Relaxed structures: P31c Si3N4(10-10) on Pnma CsPbBr3(010)

3 cells of Si3N4(10-10) on 2 of CsPbBr3(010), with [1-210] along [001]; the film is strained by +2.5% and +0.1% in the plane and −0.8% along its normal. The learned potential PET-MAD placed the film on the substrate, for up to three pairs of terminations. DFT then relaxed up to 6 Å on each side of the interface, with the rest of the substrate held and the rest of the film rigid, and the same atoms of each slab alone.

The interface (48 Br, 16 Cs, 144 N, 16 Pb and 108 Si atoms), relaxed in r2SCAN+rVV10:
332
Lattice="7.9385 0 0 0 16.858 0 0 0 57.6" pbc="T T F"
Br 0.334 0.029 7.177
Br 3.622 4.257 7.182
Br 0.334 8.458 7.177
Br 3.622 12.686 7.182
Cs 7.91 3.66 7.464
Cs 4.011 7.874 7.464
Cs 7.91 12.089 7.464
Cs 4.011 16.303 7.464
Br 5.485 1.664 9.783
Br 6.424 5.88 9.786
Br 5.485 10.093 9.783
Br 6.424 14.309 9.786
Pb 3.96 4.213 10.104
Pb 0.011 8.424 10.1
Pb 3.96 12.642 10.104
Pb 0.011 16.853 10.1
Br 1.503 2.573 10.573
Br 2.468 6.785 10.573
Br 1.503 11.002 10.573
Br 2.468 15.214 10.573
Cs 3.791 0.582 13.136
Br 4.482 4.184 13.136
Cs 0.179 4.796 13.136
Br 7.426 8.398 13.136
Cs 3.791 9.011 13.136
Br 4.482 12.613 13.136
Cs 0.179 13.225 13.136
Br 7.426 16.827 13.136
Br 1.507 2.561 15.667
Br 2.463 6.776 15.667
Br 1.507 10.99 15.667
Br 2.463 15.204 15.667
Pb 0 0 16.075
Pb 3.969 4.215 16.075
Pb 0 8.429 16.075
Pb 3.969 12.643 16.075
Br 5.476 1.653 16.483
Br 6.432 5.868 16.483
Br 5.476 10.083 16.483
Br 6.432 14.297 16.483
Br 0.513 0.031 19.014
Cs 7.76 3.633 19.014
Br 3.457 4.245 19.014
Cs 4.148 7.847 19.014
Br 0.513 8.46 19.014
Cs 7.76 12.062 19.014
Br 3.457 12.674 19.014
Cs 4.148 16.276 19.014
Br 5.476 1.653 21.545
Br 6.432 5.868 21.545
Br 5.476 10.083 21.545
Br 6.432 14.297 21.545
Pb 0 0 21.953
Pb 3.969 4.215 21.953
Pb 0 8.429 21.953
Pb 3.969 12.643 21.953
Br 1.507 2.561 22.361
Br 2.463 6.776 22.361
Br 1.507 10.99 22.361
Br 2.463 15.204 22.361
Cs 4.065 0.438 24.757
Cs 7.911 4.685 24.804
Br 7.338 8.404 24.844
Cs 0.109 13.182 24.817
Br 7.772 0.159 24.9
Cs 3.623 8.877 24.927
Br 4.384 12.43 24.945
Br 4.218 4.84 25.037
Br 1.88 2.347 26.844
Br 2.163 15.172 27.101
Br 5.893 15.126 27.161
Br 5.947 2.375 27.316
Br 1.749 10.819 27.537
Br 1.343 6.426 27.741
Pb 3.743 4.064 27.89
Pb 7.76 8.779 27.884
Pb 0.017 0.126 27.958
Pb 3.974 13.278 28.254
Br 5.63 10.827 29.822
Br 6.282 4.56 30.107
N 0.66 2.317 30.215
N 0.455 8.993 30.215
N 0.391 15.039 30.171
N 3.406 2.755 30.28
N 5.72 13.847 30.288
N 5.885 7.664 30.38
N 3.129 8.122 30.492
N 3.042 13.898 30.507
N 5.848 1.231 30.855
Si 1.939 3.063 30.926
Si 7.178 14.134 30.896
Si 7.253 8.166 31.039
Si 1.93 9.057 30.963
Si 1.826 14.87 30.962
Si 7.246 2.14 31.085
Si 4.536 7.965 31.34
Si 4.502 2.311 31.449
Si 4.481 13.807 31.406
Si 5.439 10.886 32.077
Si 5.408 16.777 32.106
Si 5.502 5.17 32.181
N 1.789 4.03 32.391
N 4.565 12.352 32.434
N 4.556 15.263 32.416
N 4.543 6.576 32.454
N 4.604 9.445 32.483
N 1.83 9.907 32.472
N 1.78 15.607 32.512
N 4.19 1.048 32.588
N 4.611 3.757 32.553
N 7.484 13.876 32.609
N 7.385 2.592 32.735
N 7.526 8.209 32.726
N 7.004 11.028 32.882
N 7.037 5.385 32.98
N 6.949 16.676 32.975
Si 0.218 4.068 33.202
Si 0.241 9.76 33.204
Si 0.18 15.394 33.222
Si 3.198 4.024 33.538
Si 3.239 9.678 33.531
Si 3.203 15.385 33.532
Si 7.128 12.568 33.732
Si 7.136 6.923 33.815
Si 7.101 1.321 33.86
Si 4.139 6.865 34.114
Si 4.156 12.532 34.116
Si 4.064 1.299 34.245
N 2.987 8.156 34.387
N 2.994 13.825 34.361
N 2.957 2.586 34.501
N 3.453 5.348 34.672
N 3.499 10.993 34.679
N 3.446 16.609 34.737
N 5.695 1.579 34.812
N 5.728 7.173 34.789
N 5.753 12.819 34.778
N 0.597 3.916 34.878
N 0.492 6.731 34.95
N 0.615 9.542 34.882
N 0.494 12.351 34.892
N 0.581 15.146 34.887
N 0.472 1.112 34.96
Si 1.461 2.481 35.335
Si 1.496 8.091 35.302
Si 1.497 13.71 35.287
Si 0.437 5.287 35.912
Si 0.439 10.915 35.899
Si 0.436 16.512 35.922
Si 3.44 5.255 36.438
Si 3.44 10.874 36.438
Si 3.44 16.494 36.438
Si 5.965 1.267 36.476
Si 5.965 6.886 36.476
Si 5.965 12.506 36.476
N 6.802 5.355 36.696
N 6.802 10.975 36.696
N 6.802 16.594 36.696
N 4.292 1.062 36.987
N 1.79 2.439 37.011
N 4.294 3.872 37.025
N 1.791 5.263 37.003
N 4.292 6.681 36.987
N 1.79 8.058 37.011
N 4.294 9.491 37.025
N 1.791 10.882 37.003
N 4.292 12.3 36.987
N 1.79 13.678 37.011
N 4.294 15.111 37.025
N 1.791 16.502 37.003
N 6.803 2.545 37.317
N 6.803 8.164 37.317
N 6.803 13.783 37.317
Si 5.966 4.075 37.538
Si 5.966 9.694 37.538
Si 5.966 15.313 37.538
Si 3.44 2.445 37.574
Si 3.44 8.065 37.574
Si 3.44 13.684 37.574
Si 0.433 2.449 38.111
Si 0.433 8.068 38.111
Si 0.433 13.687 38.111
Si 1.469 5.253 38.705
Si 1.469 10.872 38.705
Si 1.469 16.491 38.705
N 0.561 1.058 39.122
N 0.487 3.883 39.096
N 0.561 6.678 39.122
N 0.487 9.503 39.096
N 0.561 12.297 39.122
N 0.487 15.122 39.096
N 5.742 4.406 39.223
N 5.742 10.025 39.223
N 5.742 15.645 39.223
N 3.505 2.566 39.307
N 3.505 8.185 39.307
N 3.505 13.805 39.307
N 2.966 5.368 39.605
N 2.966 10.987 39.605
N 2.966 16.607 39.605
Si 4.146 4.099 39.859
Si 4.146 9.719 39.859
Si 4.146 15.338 39.859
Si 7.122 4.098 40.237
Si 7.122 9.717 40.237
Si 7.122 15.336 40.237
Si 3.153 1.288 40.431
Si 3.153 6.907 40.431
Si 3.153 12.526 40.431
Si 0.176 1.291 40.804
Si 0.176 6.91 40.804
Si 0.176 12.53 40.804
N 6.933 2.557 41.06
N 6.933 8.176 41.06
N 6.933 13.795 41.06
N 1.773 1.597 41.443
N 7.477 5.377 41.358
N 1.773 7.217 41.443
N 7.477 10.996 41.358
N 1.773 12.836 41.443
N 7.477 16.615 41.358
N 4.53 3.869 41.542
N 4.53 9.489 41.542
N 4.53 15.108 41.542
N 4.456 1.074 41.573
N 4.456 6.694 41.573
N 4.456 12.313 41.573
Si 5.437 2.444 41.961
Si 5.437 8.063 41.961
Si 5.437 13.682 41.961
Si 4.402 5.258 42.557
Si 4.402 10.877 42.557
Si 4.402 16.497 42.557
Si 1.995 1.267 43.129
Si 7.409 5.255 43.091
Si 1.995 6.886 43.129
Si 7.409 10.874 43.091
Si 1.995 12.506 43.129
Si 7.409 16.494 43.091
N 2.833 5.355 43.35
N 2.833 10.975 43.35
N 2.833 16.594 43.35
N 0.323 1.062 43.64
N 0.323 6.681 43.64
N 0.323 12.3 43.64
N 5.76 2.439 43.664
N 0.325 3.872 43.678
N 5.76 5.263 43.657
N 5.76 8.058 43.664
N 0.325 9.491 43.678
N 5.76 10.882 43.657
N 5.76 13.678 43.664
N 0.325 15.111 43.678
N 5.76 16.502 43.657
N 2.834 2.545 43.971
N 2.834 8.164 43.971
N 2.834 13.783 43.971
Si 7.409 2.445 44.228
Si 1.997 4.075 44.191
Si 7.409 8.065 44.228
Si 1.997 9.694 44.191
Si 7.409 13.684 44.228
Si 1.997 15.313 44.191
Si 4.402 2.449 44.764
Si 4.402 8.068 44.764
Si 4.402 13.687 44.764
Si 5.439 5.268 45.349
Si 5.439 10.887 45.349
Si 5.439 16.506 45.349
N 4.454 3.9 45.733
N 4.454 9.519 45.733
N 4.454 15.138 45.733
N 4.549 1.082 45.785
N 4.549 6.701 45.785
N 4.549 12.321 45.785
N 1.761 4.393 45.876
N 1.761 10.012 45.876
N 1.761 15.632 45.876
N 7.462 2.55 45.968
N 7.462 8.17 45.968
N 7.462 13.789 45.968
N 6.929 5.371 46.245
N 6.929 10.991 46.245
N 6.929 16.61 46.245
Si 0.142 4.107 46.494
Si 0.142 9.727 46.494
Si 0.142 15.346 46.494
Si 3.171 4.154 46.872
Si 3.171 9.773 46.872
Si 3.171 15.393 46.872
Si 7.136 1.255 47.123
Si 7.136 6.874 47.123
Si 7.136 12.494 47.123
Si 4.206 1.288 47.473
Si 4.206 6.908 47.473
Si 4.206 12.527 47.473
N 3.018 2.583 47.71
N 3.018 8.202 47.71
N 3.018 13.822 47.71
N 3.538 5.394 47.987
N 3.538 11.014 47.987
N 3.538 16.633 47.987
N 0.603 0.991 48.165
N 5.775 1.535 48.162
Si 1.425 2.424 48.211
N 0.499 3.818 48.155
N 0.603 6.61 48.165
N 5.775 7.154 48.162
Si 1.425 8.043 48.211
N 0.499 9.438 48.155
N 0.603 12.229 48.165
N 5.775 12.774 48.162
Si 1.425 13.663 48.211
N 0.499 15.057 48.155
Si 0.5 5.147 49.361
Si 0.5 10.766 49.361
Si 0.5 16.386 49.361
Si 5.794 0.724 49.724
Si 3.241 5.466 49.733
Si 5.794 6.344 49.724
Si 3.241 11.085 49.733
Si 5.794 11.963 49.724
Si 3.241 16.704 49.733
N 6.98 5.338 50.088
N 6.98 10.957 50.088
N 6.98 16.576 50.088
N 1.853 4.871 50.27
N 1.853 10.491 50.27
N 1.853 16.11 50.27
N 4.311 0.855 50.412
N 4.311 6.474 50.412
N 4.311 12.094 50.412

The strained slab of P31c Si3N4(10-10) alone (144 N and 108 Si atoms), relaxed in r2SCAN+rVV10:
252
Lattice="7.9385 0 0 0 16.858 0 0 0 33.6" pbc="T T F"
N 0.371 2.962 6.68
N 0.353 9.272 6.732
N 0.323 14.984 6.763
N 3.225 2.63 6.866
N 5.816 7.687 6.912
N 5.794 13.389 6.865
N 3.017 8.181 7.072
N 2.968 13.792 7.095
N 5.841 1.282 7.331
Si 1.84 3.269 7.378
Si 7.2 8.309 7.43
Si 1.821 9.168 7.45
Si 7.175 13.979 7.424
Si 1.796 14.814 7.468
Si 7.263 2.138 7.586
Si 4.464 7.995 7.819
Si 4.459 13.71 7.798
Si 4.428 2.254 7.911
Si 5.432 16.764 8.592
N 4.592 15.247 8.835
N 1.769 4.171 8.898
Si 5.397 5.254 8.908
Si 5.393 10.921 8.916
N 4.591 3.799 8.959
N 4.456 6.637 9.003
N 4.57 9.476 8.985
N 1.797 9.985 8.999
N 4.493 12.331 9
N 1.786 15.652 9.005
N 4.232 1.04 9.104
N 7.42 2.573 9.245
N 7.494 8.242 9.179
N 7.494 13.879 9.169
N 7.003 5.406 9.411
N 6.991 11.056 9.444
N 6.959 16.696 9.47
Si 0.209 4.078 9.682
Si 0.228 9.762 9.698
Si 0.201 15.409 9.697
Si 3.151 4.059 10.012
Si 3.169 9.73 10.036
Si 3.226 15.407 9.967
Si 7.13 6.983 10.28
Si 7.135 12.633 10.284
Si 7.096 1.317 10.373
Si 4.067 1.302 10.747
Si 4.1 6.927 10.665
Si 4.117 12.585 10.661
N 2.961 8.209 10.913
N 2.984 13.872 10.875
N 2.949 2.61 10.966
N 3.458 5.367 11.176
N 3.486 11.017 11.199
N 3.462 16.613 11.235
N 5.693 1.613 11.322
N 5.723 7.189 11.288
N 5.734 12.843 11.301
N 0.579 3.938 11.369
N 0.476 6.744 11.429
N 0.579 9.553 11.39
N 0.492 12.374 11.428
N 0.568 15.171 11.389
N 0.465 1.131 11.479
Si 1.454 2.498 11.83
Si 1.465 8.117 11.813
Si 1.491 13.753 11.792
Si 0.427 5.303 12.409
Si 0.431 10.934 12.408
Si 0.43 16.524 12.424
Si 3.432 5.269 12.943
Si 3.432 10.888 12.943
Si 3.432 16.507 12.943
Si 5.957 1.28 12.981
Si 5.957 6.9 12.981
Si 5.957 12.519 12.981
N 6.794 5.369 13.202
N 6.794 10.988 13.202
N 6.794 16.607 13.202
N 4.285 1.075 13.492
N 1.783 2.452 13.516
N 4.287 3.885 13.531
N 1.783 5.277 13.509
N 4.285 6.694 13.492
N 1.783 8.072 13.516
N 4.287 9.505 13.531
N 1.783 10.896 13.509
N 4.285 12.314 13.492
N 1.783 13.691 13.516
N 4.287 15.124 13.531
N 1.783 16.515 13.509
N 6.796 2.558 13.823
N 6.796 8.177 13.823
N 6.796 13.797 13.823
Si 5.959 4.088 14.043
Si 5.959 9.708 14.043
Si 5.959 15.327 14.043
Si 3.432 2.459 14.08
Si 3.432 8.078 14.08
Si 3.432 13.698 14.08
Si 0.426 2.462 14.617
Si 0.426 8.082 14.617
Si 0.426 13.701 14.617
Si 1.462 5.266 15.211
Si 1.462 10.886 15.211
Si 1.462 16.505 15.211
N 0.553 1.072 15.627
N 0.479 3.897 15.601
N 0.553 6.691 15.627
N 0.479 9.516 15.601
N 0.553 12.31 15.627
N 0.479 15.136 15.601
N 5.735 4.419 15.728
N 5.735 10.039 15.728
N 5.735 15.658 15.728
N 3.498 2.579 15.813
N 3.498 8.199 15.813
N 3.498 13.818 15.813
N 2.959 5.381 16.111
N 2.959 11.001 16.111
N 2.959 16.62 16.111
Si 4.139 4.113 16.365
Si 4.139 9.732 16.365
Si 4.139 15.352 16.365
Si 7.115 4.111 16.742
Si 7.115 9.73 16.742
Si 7.115 15.35 16.742
Si 3.145 1.301 16.937
Si 3.145 6.92 16.937
Si 3.145 12.54 16.937
Si 0.169 1.305 17.31
Si 0.169 6.924 17.31
Si 0.169 12.543 17.31
N 6.926 2.57 17.566
N 6.926 8.189 17.566
N 6.926 13.809 17.566
N 1.765 1.611 17.949
N 7.47 5.39 17.864
N 1.765 7.23 17.949
N 7.47 11.009 17.864
N 1.765 12.85 17.949
N 7.47 16.629 17.864
N 4.523 3.883 18.048
N 4.523 9.502 18.048
N 4.523 15.121 18.048
N 4.448 1.088 18.079
N 4.448 6.707 18.079
N 4.448 12.326 18.079
Si 5.43 2.457 18.467
Si 5.43 8.076 18.467
Si 5.43 13.696 18.467
Si 4.394 5.271 19.062
Si 4.394 10.891 19.062
Si 4.394 16.51 19.062
Si 1.988 1.28 19.634
Si 7.402 5.269 19.596
Si 1.988 6.9 19.634
Si 7.402 10.888 19.596
Si 1.988 12.519 19.634
Si 7.402 16.507 19.596
N 2.825 5.369 19.855
N 2.825 10.988 19.855
N 2.825 16.607 19.855
N 0.316 1.075 20.146
N 0.316 6.694 20.146
N 0.316 12.314 20.146
N 5.752 2.452 20.169
N 0.317 3.885 20.184
N 5.753 5.277 20.162
N 5.752 8.072 20.169
N 0.317 9.505 20.184
N 5.753 10.896 20.162
N 5.752 13.691 20.169
N 0.317 15.124 20.184
N 5.753 16.515 20.162
N 2.827 2.558 20.476
N 2.827 8.177 20.476
N 2.827 13.797 20.476
Si 7.402 2.459 20.733
Si 1.989 4.088 20.696
Si 7.402 8.078 20.733
Si 1.989 9.708 20.696
Si 7.402 13.698 20.733
Si 1.989 15.327 20.696
Si 4.395 2.462 21.27
Si 4.395 8.082 21.27
Si 4.395 13.701 21.27
Si 5.432 5.281 21.854
Si 5.432 10.9 21.854
Si 5.432 16.52 21.854
N 4.447 3.913 22.239
N 4.447 9.532 22.239
N 4.447 15.152 22.239
N 4.542 1.095 22.29
N 4.542 6.715 22.29
N 4.542 12.334 22.29
N 1.753 4.406 22.381
N 1.753 10.026 22.381
N 1.753 15.645 22.381
N 7.455 2.564 22.474
N 7.455 8.183 22.474
N 7.455 13.803 22.474
N 6.922 5.385 22.75
N 6.922 11.004 22.75
N 6.922 16.623 22.75
Si 0.135 4.121 23
Si 0.135 9.74 23
Si 0.135 15.36 23
Si 3.163 4.167 23.378
Si 3.163 9.787 23.378
Si 3.163 15.406 23.378
Si 7.128 1.269 23.629
Si 7.128 6.888 23.629
Si 7.128 12.507 23.629
Si 4.198 1.302 23.978
Si 4.198 6.921 23.978
Si 4.198 12.541 23.978
N 3.01 2.597 24.216
N 3.01 8.216 24.216
N 3.01 13.835 24.216
N 3.531 5.408 24.493
N 3.531 11.027 24.493
N 3.531 16.646 24.493
N 0.596 1.004 24.671
N 5.767 1.549 24.667
Si 1.417 2.438 24.717
N 0.492 3.832 24.661
N 0.596 6.623 24.671
N 5.767 7.168 24.667
Si 1.417 8.057 24.717
N 0.492 9.451 24.661
N 0.596 12.243 24.671
N 5.767 12.787 24.667
Si 1.417 13.676 24.717
N 0.492 15.071 24.661
Si 0.493 5.16 25.866
Si 0.493 10.78 25.866
Si 0.493 16.399 25.866
Si 5.787 0.738 26.229
Si 3.234 5.479 26.239
Si 5.787 6.357 26.229
Si 3.234 11.099 26.239
Si 5.787 11.976 26.229
Si 3.234 16.718 26.239
N 6.973 5.351 26.594
N 6.973 10.97 26.594
N 6.973 16.59 26.594
N 1.845 4.885 26.776
N 1.845 10.504 26.776
N 1.845 16.123 26.776
N 4.304 0.869 26.918
N 4.304 6.488 26.918
N 4.304 12.107 26.918
